Relaxed point defects in ZrTi7N8 (Fm-3m)

Each is one defect in a periodic cell, named by the atoms that it adds and removes. Nearby atoms may have rearranged, and its site needn't be the most stable one. Unless it was free, the lattice is the bulk crystal's, which may come from another functional.

As in place of one N atom (AsN47Ti42Zr6), relaxed in r2SCAN:
96
Lattice="8.5689 4.2844 -4.2844 4.2844 -8.5689 -4.2844 -8.5689 4.2844 -4.2844" pbc="T T T"
N 2.143 -2.14 -10.709
Ti 6.43 -0.226 -10.712
Ti 2.122 -0.004 -10.705
N 4.256 -0.024 -10.653
N 2.062 2.148 -10.717
Ti 4.058 2.14 -10.709
Ti -2.146 -2.142 -8.794
Zr -4.277 -4.28 -8.559
N 2.096 -4.273 -8.565
N 10.658 -4.28 -8.557
N 0.027 -2.197 -8.592
Ti 6.428 -2.159 -8.56
N 8.56 -2.197 -8.57
Ti 2.16 -2.135 -8.572
N 4.293 -2.095 -8.57
Ti 10.694 -2.141 -8.58
N -2.202 0.026 -8.595
Zr -0.016 -0.006 -8.563
N 2.188 0 -8.569
Ti 4.293 0 -8.569
Zr 8.554 0.006 -8.575
Ti 2.122 2.137 -8.565
N -0.009 2.195 -8.569
Ti -0.008 4.287 -8.562
N 2.089 4.272 -8.573
N 0.003 6.375 -8.558
Ti 2.142 6.41 -8.578
N 6.369 -0.026 -8.543
N 4.256 2.084 -8.545
Ti 6.43 2.144 -8.343
N 0.028 -4.31 -6.484
N 8.56 -4.285 -6.48
N -4.314 0.025 -6.482
N 4.293 0.001 -6.474
N 0.001 4.284 -6.481
Ti 2.158 -4.295 -6.424
N 4.292 -4.286 -6.381
Ti 6.429 -4.275 -6.444
As -2.142 -2.142 -6.426
Ti 0.226 -2.14 -6.429
N 2.222 -2.148 -6.421
Ti 4.261 -2.142 -6.427
N 6.428 -2.142 -6.427
Ti 8.592 -2.142 -6.427
N 0.027 0.023 -6.372
Ti 2.16 0.003 -6.434
Ti 6.428 -0.009 -6.41
N 8.56 0.002 -6.372
Ti 10.694 0.011 -6.428
Ti -2.146 0.225 -6.426
N 2.143 2.141 -6.429
Ti 4.272 2.141 -6.414
Ti 8.577 2.141 -6.409
Ti -4.293 2.158 -6.425
N -2.142 2.227 -6.426
Ti 0.013 2.154 -6.432
N -4.286 4.295 -6.375
Ti -2.142 4.269 -6.424
Ti 2.145 4.301 -6.431
N 4.287 4.273 -6.375
Ti 6.426 4.293 -6.41
N 2.142 6.342 -6.427
Ti -0.012 6.414 -6.425
Ti 4.293 6.409 -6.426
N 6.426 2.142 -6.342
N 4.255 -6.371 -4.309
N 2.189 -4.284 -4.285
Ti 4.292 -4.284 -4.285
N 4.292 -2.187 -4.283
N 0.028 -2.085 -4.259
Ti 2.158 -2.145 -4.274
Ti 6.429 -2.125 -4.294
Zr -4.277 -0.01 -4.289
N -2.086 0.026 -4.258
Ti -0.001 0.003 -4.288
N 2.096 -0.004 -4.295
Zr 4.292 0.007 -4.281
N 6.481 0.008 -4.276
N -0.002 2.091 -4.295
Ti 2.142 2.14 -4.269
Ti 6.43 2.147 -4.301
N -4.284 2.191 -4.285
Ti -2.143 2.157 -4.274
N 4.285 2.197 -4.284
N -6.37 4.258 -4.31
Ti -4.285 4.288 -4.287
Zr 0.007 4.281 -4.292
N 2.197 4.276 -4.293
Ti 4.277 4.277 -4.287
N 0.001 0 -2.191
Ti 2.141 -0.011 -2.157
Ti -0.009 2.141 -2.158
N 2.142 2.141 -2.227
Ti 4.297 2.148 -2.154
N 2.142 -2.142 -2.142
N -2.142 2.142 -2.142
